Relaxed surfaces of InTlBr4Cl2 (C2/m)

Miller indices refer to the conventional cell with roughly a = 6.6 Å, b = 11.6 Å, c = 13.2 Å, beta = 109.7°. A slab's termination, or an adsorbate's site, needn't be the most stable one. Unless it was free, the lattice is the bulk crystal's, which may come from another functional.

A (001) slab (8 Br, 4 Cl, 2 In and 2 Tl atoms), relaxed in r2SCAN+rVV10 with the first 6 atoms held:
16
Lattice="6.6172 0 0 3.3086 5.8484 0 0 0 23.7979" pbc="T T F"
Br 3.418 0 10.506
Br 6.705 1.966 10.467
Br 3.397 3.882 10.467
Br 0.994 0 13.535
Cl 4.496 2.128 13.645
Cl 7.805 3.721 13.645
Br 5.582 0 7.222
Br 2.283 1.969 7.228
Br 5.592 3.879 7.228
Tl 4.49 1.929 8.852
Tl 7.798 3.919 8.852
In 6.617 1.967 15.067
In 3.308 3.881 15.067
Cl 2.118 2.137 16.491
Cl 5.426 3.711 16.491
Br 5.644 0 16.614

A (111) slab (24 Br, 12 Cl, 6 In and 6 Tl atoms), relaxed in r2SCAN+rVV10:
48
Lattice="6.7194 0 0 1.3675 15.6181 0 0 0 27.7192" pbc="T T F"
Br 5.355 9.525 5.794
Cl 1.887 1.104 7.425
Tl 3.826 9.773 7.759
Br 3.724 4.287 7.88
Br 3.142 12.402 8.005
Br 1.843 8.371 8.404
In 1.622 2.886 8.895
Cl 7.109 5.052 9.024
Br 6.409 13.818 9.707
Cl 6.109 1.911 9.758
Br 5.375 9.959 9.995
In 5.006 4.114 10.184
Tl 4.23 12.42 10.566
Cl 4.212 6.432 10.802
Br 2.816 2.867 11.206
Br 3.067 14.876 11.166
Br 2.016 11.189 11.596
Br 0.696 7.648 12.207
Tl 7.578 13.651 12.229
Cl 6.07 4.12 12.504
Br 5.109 0.447 12.986
In 5.216 6.424 13.143
Br 5.388 12.263 13.105
Cl 4.025 8.606 13.614
Cl 3.1 5.348 14.105
Br 1.737 1.691 14.614
In 1.909 7.531 14.576
Br 2.016 13.507 14.733
Cl 1.055 9.834 15.215
Tl 6.267 0.303 15.491
Br 6.429 6.306 15.512
Br 5.109 2.766 16.124
Br 4.309 11.088 16.513
Br 5.426 14.697 16.554
Cl 2.913 7.522 16.917
Tl 2.895 1.534 17.154
In 2.119 9.841 17.535
Br 1.75 3.995 17.724
Br 0.716 0.137 18.012
Cl 7.736 12.044 17.961
Cl 6.736 8.903 18.695
In 5.503 11.069 18.824
Br 5.282 5.583 19.315
Br 3.983 1.552 19.714
Br 3.401 9.668 19.839
Tl 3.3 4.181 19.96
Cl 5.238 12.85 20.294
Br 1.77 4.429 21.925

A (021) slab (24 Br, 12 Cl, 6 In and 6 Tl atoms), relaxed in r2SCAN+rVV10:
48
Lattice="6.6172 0 0 -0.9433 13.7344 0 0 0 29.9155" pbc="T T F"
Br -0.06 2.546 5.975
Br 5.337 7.854 7.294
Tl 1.525 2.133 7.861
Br 3.5 0.6 8.069
Cl 3.691 10.935 8.517
Br 2.283 4.589 8.785
In 5.72 9.436 9.131
Cl 0.316 11.548 9.657
Cl 1.359 8.344 9.751
Br 0.082 1.656 10.135
In 2.439 10.428 10.623
Br 5.604 5.458 10.688
Tl 1.183 3.949 11.248
Cl 4.556 9.063 11.279
Br 3.346 12.687 11.698
Br 3.374 2.523 12.018
Br 2.285 6.21 12.456
Br 1.364 9.89 13.021
Tl 4.497 4.808 13.175
Cl 0.236 13.433 13.614
Br 0.064 3.286 13.725
In 2.364 12.107 14.123
Br 5.571 7.101 14.288
Cl 4.49 10.853 14.822
Cl 4.492 0.391 15.093
Br 3.412 4.143 15.628
In 5.675 12.871 15.792
Br 2.301 7.958 16.191
Cl 1.186 11.546 16.302
Tl 4.486 6.436 16.74
Br 1.001 1.354 16.895
Br 0.08 5.034 17.46
Br 5.608 8.721 17.898
Br 4.693 12.292 18.217
Cl 4.426 2.181 18.636
Tl 1.182 7.295 18.668
Br 3.378 5.786 19.228
In 6.543 0.816 19.292
Br 2.283 9.589 19.781
Cl 1.007 2.9 20.165
Cl 1.106 13.431 20.259
In 3.262 1.808 20.784
Br 0.082 6.655 21.13
Cl 5.292 0.309 21.399
Br 5.482 10.644 21.847
Tl 0.84 9.111 22.054
Br 3.645 3.39 22.621
Br 2.426 8.698 23.941

A (112) slab (24 Br, 12 Cl, 6 In and 6 Tl atoms), relaxed in r2SCAN+rVV10:
48
Lattice="6.7194 0 0 -1.8908 19.6486 0 0 0 25.4281" pbc="T T F"
Br 3.244 18.89 7.027
Br 1.607 15.361 7.54
Br 0.512 9.252 7.575
Cl 5.353 6.087 7.939
Br 1.855 0.437 8.002
Tl 1.087 17.668 8.422
Cl 3.899 10.319 8.488
In 5.113 8.183 8.919
Tl 4.384 19.403 9.437
Br 5.263 2.308 9.481
Br -1.314 16.858 9.567
In 1.788 9.713 9.84
Cl 0.977 12.103 9.87
Cl 2.889 7.473 10.018
Br 2.179 18.309 10.795
Br 1.779 3.966 10.892
Br 4.139 13.642 10.945
Br -0.4 8.748 11.147
Br 0.713 0.279 11.878
Tl 6.303 2.792 12.008
Br 5.131 5.311 12.134
Cl 2.834 10.293 12.09
Cl 0.767 14.905 12.08
In 1.958 12.67 12.16
Br 4.088 1.808 13.294
Cl -0.159 11.863 13.348
In -1.35 14.098 13.268
Cl 4.493 16.475 13.338
Tl 2.916 4.326 13.42
Br 1.786 6.839 13.55
Br 1.008 18.019 14.281
Br 0.72 3.152 14.536
Br 3.189 13.125 14.483
Br 5.149 8.459 14.633
Cl 4.439 19.295 15.41
Cl -0.369 14.665 15.558
In -1.179 17.055 15.588
Br 3.956 4.811 15.947
Br 1.923 9.91 15.861
Tl 2.944 7.365 15.991
In 2.214 18.585 16.51
Cl 3.429 16.448 16.94
Tl -0.479 9.1 17.006
Br 0.644 6.681 17.426
Cl 3.865 1.031 17.489
Br -0.998 11.406 17.888
Br 0.097 17.515 17.853
Br 4.084 7.878 18.401

A (001) slab (16 Br, 8 Cl, 4 In and 4 Tl atoms), relaxed in r2SCAN+rVV10 with the first 16 atoms held:
32
Lattice="6.6172 0 0 3.3086 5.8484 0 0 0 36.2249" pbc="T T F"
Br 0.994 0 13.535
Cl 4.496 2.128 13.645
Cl 7.805 3.721 13.645
In 6.617 1.969 15.067
In 3.309 3.879 15.067
Cl 2.121 2.128 16.488
Cl 5.43 3.721 16.488
Br 5.623 0 16.598
Br 3.199 0 19.627
Br 6.529 1.966 19.666
Br 3.22 3.882 19.666
Tl 2.126 1.925 21.28
Tl 5.435 3.923 21.28
Br 1.053 0 22.933
Br 4.34 1.966 22.894
Br 7.649 3.882 22.894
Br 5.582 0 7.222
Br 2.283 1.969 7.228
Br 5.592 3.879 7.228
Tl 4.49 1.929 8.852
Tl 7.798 3.919 8.852
Br 3.418 0 10.506
Br 6.705 1.966 10.467
Br 3.397 3.882 10.467
Br 5.246 0 25.962
Cl 2.131 2.128 26.072
Cl 5.439 3.721 26.072
In 4.252 1.967 27.494
In 7.56 3.881 27.494
Cl 6.37 2.137 28.918
Cl 3.061 3.711 28.918
Br 3.279 0 29.041
